Relaxed surfaces of SiY2I2 (P-3m1)

Miller indices refer to the conventional cell with roughly a = 4.2 Å, c = 10.8 Å. A slab's termination, or an adsorbate's site, needn't be the most stable one. Unless it was free, the lattice is the bulk crystal's, which may come from another functional.

A (0001) slab (2 I, 1 Si and 2 Y atoms), relaxed in r2SCAN:
5
Lattice="4.2279 0 0 -2.114 3.6615 0 0 0 22.4191" pbc="T T F"
I 0 2.441 7.651
Y 2.114 1.22 9.661
Si 0 0 11.21
Y 0 2.441 12.758
I 2.114 1.22 14.768
